Relaxed structures: I41/amd Sn(101) on R-3m NaN3(01-12)

5 cells of Sn(101) on 5 of NaN3(01-12), with [10-1] along [20-2-1]; the film is strained by +2.2% and −1.8% in the plane and +0.5% along its normal. The learned potential PET-MAD placed the film on the substrate, for up to three pairs of terminations. DFT then relaxed up to 6 Å on each side of the interface, with the rest of the substrate held and the rest of the film rigid, and the same atoms of each slab alone.

The strained slab of I41/amd Sn(101) alone (Sn50), relaxed in r2SCAN+rVV10:
50
Lattice="3.5514 5.4821 0 -14.2058 5.4821 0 0 0 25.6" pbc="T T F"
Sn -4.689 2.17 7.316
Sn -0.428 3.266 7.316
Sn -9.662 5.458 7.316
Sn -5.4 6.555 7.316
Sn -10.372 9.845 7.315
Sn -7.018 4.063 7.43
Sn -2.756 5.16 7.431
Sn 1.506 6.256 7.431
Sn -11.99 7.352 7.43
Sn -7.728 8.448 7.431
Sn -3.737 3.615 9.848
Sn 0.525 4.712 9.848
Sn -12.971 5.808 9.847
Sn -8.709 6.905 9.848
Sn -4.447 8.001 9.847
Sn -1.141 2.151 10.197
Sn -10.375 4.344 10.197
Sn -6.113 5.44 10.197
Sn -1.851 6.536 10.197
Sn -11.085 8.729 10.197
Sn -7.19 3.805 12.515
Sn -2.928 4.901 12.515
Sn 1.333 5.998 12.515
Sn -12.162 7.094 12.515
Sn -7.901 8.191 12.515
Sn -4.547 2.399 13.077
Sn -0.285 3.495 13.077
Sn -9.519 5.688 13.077
Sn -5.257 6.785 13.077
Sn -10.229 10.074 13.077
Sn -1.362 1.844 15.489
Sn -6.334 5.134 15.489
Sn -2.073 6.23 15.489
Sn -11.306 8.423 15.489
Sn -7.045 9.519 15.489
Sn -3.728 3.669 15.786
Sn 0.533 4.766 15.786
Sn -12.962 5.862 15.786
Sn -8.7 6.958 15.786
Sn -4.439 8.055 15.786
Sn -4.742 2.093 18.189
Sn -0.48 3.189 18.189
Sn -9.714 5.382 18.189
Sn -5.452 6.478 18.189
Sn -10.424 9.768 18.189
Sn -7.096 3.94 18.423
Sn -2.835 5.036 18.423
Sn 1.427 6.133 18.423
Sn -12.068 7.229 18.423
Sn -7.807 8.325 18.423
